Relaxed crystal structures

Y2MoO5 (Immm), relaxed in r2SCAN:
{"group": "Immm", "cell": {"a": 3.043, "b": 3.683, "c": 18.209}, "sites": [["Y", "4i", 0, 0, 0.1742], ["Mo", "2a", 0, 0, 0], ["O", "2d", 0.5, 0, 0.5], ["O", "4i", 0, 0, 0.2985], ["O", "4j", 0.5, 0, 0.0809]]}

Y2MoO5 (C2/m), relaxed in r2SCAN:
{"group": "I2/m", "cell": {"a": 8.909, "b": 5.677, "c": 8.382, "beta": 93.82}, "sites": [["Y", "4i", 0.1228, 0, 0.1781], ["Y", "4i", 0.1775, 0.5, 0.9264], ["Mo", "4h", 0.5, 0.209, 0], ["O", "4g", 0, 0.2498, 0], ["O", "8j", 0.3073, 0.2501, 0.1018], ["O", "4i", 0.5923, 0, 0.1712], ["O", "4i", 0.576, 0.5, 0.1494]]}

Y2MoO5 (Pnma), relaxed in r2SCAN:
{"group": "Pnma", "cell": {"a": 10.448, "b": 3.801, "c": 11.187}, "sites": [["Y", "4c", 0.1195, 0.25, 0.2263], ["Y", "4c", 0.1341, 0.25, 0.5558], ["Mo", "4c", 0.1646, 0.25, 0.8843], ["O", "4c", 0.4955, 0.25, 0.1041], ["O", "4c", 0.2322, 0.25, 0.0467], ["O", "4c", 0.2522, 0.25, 0.7328], ["O", "4c", 0.4889, 0.25, 0.6545], ["O", "4c", 0.2654, 0.25, 0.3864]]}

Y2MoO5 (I4/m), relaxed in r2SCAN:
{"group": "I4/m", "cell": {"a": 8.566, "c": 5.751}, "sites": [["Y", "8h", 0.1055, 0.3244, 0], ["Mo", "4e", 0, 0, 0.2925], ["O", "4d", 0, 0.5, 0.25], ["O", "16i", 0.0982, 0.8042, 0.2314]]}

Y2MoO5 (P42/m), relaxed in r2SCAN:
{"group": "P4_2/m", "cell": {"a": 8.625, "c": 5.715}, "sites": [["Y", "4j", 0.101, 0.1698, 0], ["Y", "4j", 0.3929, 0.3169, 0.5], ["Mo", "4i", 0.5, 0, 0.2073], ["O", "2e", 0, 0, 0.25], ["O", "2f", 0.5, 0.5, 0.25], ["O", "8k", 0.3068, 0.1204, 0.2485], ["O", "4j", 0.5993, 0.1551, 0], ["O", "4j", 0.5776, 0.1397, 0.5]]}

Y2MoO5 (C2/m), relaxed in r2SCAN:
{"group": "C2/m", "cell": {"a": 12.456, "b": 5.708, "c": 11.933, "beta": 92.41}, "sites": [["Y", "2a", 0, 0, 0], ["Y", "2d", 0, 0.5, 0.5], ["Y", "4i", 0.3294, 0.5, 0.3807], ["Y", "4i", 0.8884, 0.5, 0.1907], ["Y", "4i", 0.2232, 0.5, 0.0831], ["Mo", "8j", 0.1096, 0.2076, 0.3002], ["O", "8j", 0.9607, 0.2549, 0.3552], ["O", "8j", 0.2561, 0.2494, 0.2492], ["O", "8j", 0.8611, 0.2514, 0.0445], ["O", "4i", 0.1525, 0, 0.4302], ["O", "4i", 0.0607, 0, 0.1765], ["O", "4i", 0.1508, 0.5, 0.4086], ["O", "4i", 0.0709, 0.5, 0.1919]]}

Y2MoO5 (P-1), relaxed in r2SCAN:
{"group": "P-1", "cell": {"a": 8.337, "b": 5.632, "c": 8.959, "alpha": 84.97, "beta": 93.01, "gamma": 91.29}, "sites": [["Y", "2i", 0.6449, 0.2579, 0.4672], ["Y", "2i", 0.9508, 0.7627, 0.3891], ["Y", "2i", 0.2652, 0.272, 0.2887], ["Y", "2i", 0.5324, 0.7905, 0.1821], ["Mo", "2i", 0.8478, 0.1481, 0.055], ["Mo", "2i", 0.8685, 0.5851, 0.05], ["O", "2i", 0.7542, 0.0789, 0.2312], ["O", "2i", 0.7575, 0.5839, 0.2336], ["O", "2i", 0.0243, 0.3467, 0.1602], ["O", "2i", 0.0076, 0.8652, 0.1268], ["O", "2i", 0.2945, 0.1247, 0.0337], ["O", "2i", 0.2988, 0.6229, 0.0542], ["O", "2i", 0.8448, 0.9891, 0.548], ["O", "2i", 0.8476, 0.4899, 0.5546], ["O", "2i", 0.4583, 0.0087, 0.348], ["O", "2i", 0.4601, 0.5165, 0.3493]]}

Y2MoO5 (P-1), relaxed in r2SCAN:
{"group": "P-1", "cell": {"a": 8.614, "b": 5.683, "c": 8.539, "alpha": 89.03, "beta": 87.54, "gamma": 83.81}, "sites": [["Y", "2i", 0.6395, 0.7406, 0.473], ["Y", "2i", 0.9682, 0.2558, 0.3887], ["Y", "2i", 0.2881, 0.768, 0.2818], ["Y", "2i", 0.5271, 0.2529, 0.1482], ["Mo", "2i", 0.1506, 0.1374, 0.951], ["Mo", "2i", 0.1334, 0.5716, 0.9629], ["O", "2i", 0.8413, 0.4851, 0.5614], ["O", "2i", 0.8366, -0.0098, 0.5335], ["O", "2i", 0.4812, 0.497, 0.344], ["O", "2i", 0.4713, 0.0003, 0.3382], ["O", "2i", 0.3413, 0.0518, 0.0359], ["O", "2i", 0.3431, 0.553, 0.0472], ["O", "2i", 0.082, 0.3431, 0.1426], ["O", "2i", 0.0758, 0.866, 0.1079], ["O", "2i", 0.7979, 0.1603, 0.1905], ["O", "2i", 0.8033, 0.6497, 0.2185]]}

Y2MoO5 (P-1), relaxed in r2SCAN:
{"group": "P-1", "cell": {"a": 14.795, "b": 5.71, "c": 8.569, "alpha": 107.69, "beta": 64.55, "gamma": 97.43}, "sites": [["Y", "2i", 0.8995, 0.4094, 0.4366], ["Y", "2i", 0.1138, 0.9813, 0.3026], ["Y", "2i", 0.2822, 0.494, 0.1313], ["Y", "2i", 0.3144, 0.8368, 0.7988], ["Y", "2i", 0.298, 0.1541, 0.4742], ["Y", "2i", 0.5098, 0.6834, 0.3623], ["Mo", "2i", 0.097, 0.1703, 0.9419], ["Mo", "2i", 0.0844, 0.6075, 0.953], ["Mo", "2i", 0.4995, 0.2163, 0.0006], ["O", "2i", 0.1965, 0.1783, 0.0232], ["O", "2i", 0.1979, 0.69, 0.0318], ["O", "2i", 0.0195, 0.4523, 0.1621], ["O", "2i", 0.0215, 0.9496, 0.1257], ["O", "2i", 0.8384, 0.1787, 0.2287], ["O", "2i", 0.8376, 0.6804, 0.2567], ["O", "2i", 0.4007, 0.1732, 0.9041], ["O", "2i", 0.404, 0.665, 0.8993], ["O", "2i", 0.4168, 0.0583, 0.1933], ["O", "2i", 0.4275, 0.5548, 0.1693], ["O", "2i", 0.3903, 0.4929, 0.5625], ["O", "2i", 0.3938, 0.9917, 0.5607], ["O", "2i", 0.2119, 0.3083, 0.3588], ["O", "2i", 0.2121, 0.8154, 0.3788], ["O", "2i", -0.0021, 0.2514, 0.5087]]}

Y2MoO5 (P-1), relaxed in r2SCAN:
{"group": "P-1", "cell": {"a": 17.276, "b": 5.696, "c": 8.506, "alpha": 89.83, "beta": 86.66, "gamma": 83.58}, "sites": [["Y", "2i", 0.7396, 0.9363, 0.5083], ["Y", "2i", 0.9054, 0.4724, 0.4195], ["Y", "2i", 0.0706, 0.0362, 0.3519], ["Y", "2i", 0.2212, 0.574, 0.2461], ["Y", "2i", 0.3327, 0.059, 0.1049], ["Y", "2i", 0.3099, 0.5708, 0.8107], ["Y", "2i", 0.399, 0.5295, 0.4304], ["Y", "2i", 0.5626, -0.0227, 0.329], ["Mo", "2i", 0.1422, 0.952, 0.9157], ["Mo", "2i", 0.142, 0.3876, 0.9254], ["Mo", "2i", 0.0121, 0.2208, 0.993], ["Mo", "2i", 0.5, 0.2793, -0.0006], ["O", "2i", 0.8238, 0.3531, 0.2282], ["O", "2i", 0.8295, 0.827, 0.2546], ["O", "2i", 0.9678, 0.0353, 0.1828], ["O", "2i", 0.9677, 0.5092, 0.1563], ["O", "2i", 0.1148, 0.1684, 0.1079], ["O", "2i", 0.1058, 0.6908, 0.07], ["O", "2i", 0.2422, 0.8667, 0.9936], ["O", "2i", 0.244, 0.3723, 1.0101], ["O", "2i", 0.4026, 0.79, 0.9153], ["O", "2i", 0.4025, 0.2778, 0.9155], ["O", "2i", 0.4632, 0.5113, 0.1663], ["O", "2i", 0.4653, 0.0107, 0.1465], ["O", "2i", 0.8377, 0.202, 0.558], ["O", "2i", 0.8422, 0.6947, 0.5981], ["O", "2i", 0.0009, 0.2521, 0.5255], ["O", "2i", 0.312, 0.8061, 0.2962], ["O", "2i", 0.3152, 0.3035, 0.3056], ["O", "2i", 0.6612, 0.6972, 0.3796], ["O", "2i", 0.6572, 0.2004, 0.3841], ["O", "2i", 0.4994, 0.2492, 0.5003]]}

Y2MoO5 (P2/m), relaxed in r2SCAN:
{"group": "P2/m", "cell": {"a": 8.634, "b": 5.812, "c": 8.422, "beta": 91.86}, "sites": [["Y", "2m", 0.0879, 0, 0.185], ["Y", "2m", 0.6887, 0, 0.4215], ["Y", "2n", 0.627, 0.5, 0.6711], ["Y", "2n", 0.1674, 0.5, 0.8933], ["Mo", "2j", 0.5, 0.2192, 0], ["Mo", "2k", 0, 0.3118, 0.5], ["O", "2i", 0, 0.2515, 0], ["O", "2l", 0.5, 0.2525, 0.5], ["O", "4o", 0.3089, 0.2609, 0.09], ["O", "4o", 0.8076, 0.2347, 0.6125], ["O", "4o", 0.1194, 0.2342, 0.6988], ["O", "2m", 0.5755, 0, 0.1647], ["O", "2n", 0.5692, 0.5, 0.1491]]}
